Relaxed point defects in Zr24IrO47 (P1)

Each is one defect in a periodic cell, named by the atoms that it adds and removes. Nearby atoms may have rearranged, and its site needn't be the most stable one. Unless it was free, the lattice is the bulk crystal's, which may come from another functional.

One O vacancy (Ir2O93Zr48), relaxed in PBEsol:
143
Lattice="-0.0468 -10.4335 -0.0053 10.3341 -5.243 -0.0553 -2.7747 -15.6445 15.6444" pbc="T T T"
O 8.083 -14.173 -0.038
O 8.089 -8.956 -0.015
O 2.796 -3.764 0.066
O 9.836 -11.21 0.744
O 9.865 -6.031 0.738
Zr 6.629 -10.196 0.97
Zr 6.623 -4.892 0.975
Zr 1.193 -10.204 1.077
Zr 1.317 -4.976 1.069
Zr 8.706 -12.754 1.434
Zr 3.39 -12.791 1.53
Zr 3.213 -7.798 1.545
Zr 8.715 -7.551 1.459
O 5.263 -13.625 1.622
Ir 4.501 -5.77 1.633
O 0.039 -8.62 1.765
O 0.068 -3.439 1.789
Ir 4.564 -10.195 2.157
O 7.166 -11.671 2.432
O 1.775 -11.687 2.534
O 7.201 -6.441 2.464
O 7.546 -14.322 2.643
O 7.489 -9.06 2.589
O 1.744 -6.461 2.561
O 2.336 -14.302 2.702
O 2.148 -9.169 2.812
O 9.381 -17.358 3.398
O 4.168 -12.105 3.4
O 9.353 -12.141 3.41
O 4.08 -7.065 3.546
Zr 5.95 -13.203 3.6
Zr 5.941 -7.919 3.61
Zr 0.725 -13.234 3.699
Zr 0.703 -7.964 3.768
Zr 2.947 -15.828 4.112
Zr 8.159 -15.83 4.069
Zr 8.151 -10.598 4.056
Zr 2.84 -10.616 4.204
O 4.706 -14.71 4.327
O 4.695 -9.529 4.276
O -0.493 -14.739 4.393
O -0.456 -9.527 4.425
O 6.524 -16.929 5.029
O 6.556 -11.711 5.021
O 6.974 -19.451 5.21
O 7.041 -14.245 5.245
O 1.341 -11.753 5.164
O 1.401 -6.5 5.16
O 1.849 -14.268 5.316
O 1.853 -9.048 5.383
O 8.841 -16.455 6.009
O 3.698 -16.423 6.033
O 3.709 -11.236 6.03
O 8.869 -11.229 5.986
Zr 5.441 -15.348 6.244
Zr 5.461 -10.158 6.232
Zr 0.251 -15.358 6.311
Zr 0.252 -10.138 6.354
Zr 2.494 -17.953 6.734
Zr 7.661 -17.99 6.671
Zr 2.5 -12.771 6.748
Zr 7.688 -12.762 6.668
O 4.236 -19.055 6.932
O -0.927 -13.817 6.99
O 4.253 -13.83 6.964
O -0.904 -8.59 7.004
O 6.099 -16.854 7.647
O 6.112 -11.634 7.641
O 0.906 -16.835 7.735
O 0.929 -11.624 7.74
O 6.564 -19.55 7.838
O 1.366 -19.52 7.947
O 1.398 -14.309 7.923
O 6.585 -14.321 7.861
O 8.382 -22.574 8.589
O 8.406 -17.365 8.598
O 3.247 -17.332 8.629
O 3.262 -12.118 8.639
Zr 4.994 -18.417 8.847
Zr -0.2 -18.399 8.927
Zr -0.18 -13.188 8.918
Zr 5.011 -13.199 8.867
Zr 2.03 -21.012 9.336
Zr 7.221 -21.03 9.27
Zr 2.056 -15.801 9.342
Zr 7.247 -15.81 9.277
O -1.378 -19.943 9.585
O 3.785 -19.937 9.554
O -1.356 -14.732 9.578
O 3.806 -14.722 9.565
O 5.634 -22.135 10.254
O 0.471 -16.914 10.335
O 5.653 -16.922 10.25
O 0.497 -11.697 10.326
O 6.123 -19.454 10.441
O 6.1 -24.672 10.458
O 0.936 -19.435 10.546
O 0.96 -14.223 10.527
O 7.961 -21.654 11.189
O 2.777 -21.626 11.249
O 7.977 -16.429 11.197
O 2.791 -16.411 11.259
Zr -0.634 -20.566 11.527
Zr 4.53 -20.559 11.456
Zr -0.617 -15.348 11.515
Zr 4.554 -15.345 11.471
Zr 1.58 -23.164 11.941
Zr 6.781 -23.191 11.87
Zr 6.78 -17.967 11.853
Zr 1.591 -17.947 11.969
O 3.337 -24.233 12.166
O -1.805 -19.019 12.186
O 3.35 -18.996 12.156
O -1.799 -13.802 12.157
O 5.214 -16.84 12.85
O 0.006 -22.053 12.918
O 5.199 -22.068 12.85
O 0.03 -16.807 12.947
O 5.672 -24.747 13.049
O 5.682 -19.537 13.025
O 0.503 -24.728 13.122
O 0.517 -19.509 13.147
O 7.465 -27.795 13.77
O 7.526 -22.574 13.788
O 2.336 -22.565 13.883
O 2.339 -17.317 13.952
Zr -1.125 -23.601 14.07
Zr 4.108 -23.603 14.063
Zr -1.048 -18.39 14.109
Zr 4.116 -18.395 14.054
Zr 6.366 -26.22 14.449
Zr 6.358 -21.015 14.433
Zr 1.157 -26.127 14.588
Zr 1.21 -21.003 14.606
O 3.001 -19.978 14.717
O -2.313 -25.173 14.761
O 2.965 -25.182 14.769
O -2.238 -19.942 14.777
O 4.761 -27.348 15.443
O -0.497 -22.167 15.508
O 4.784 -22.105 15.467
O -0.112 -24.678 15.622
O -0.305 -16.918 15.57
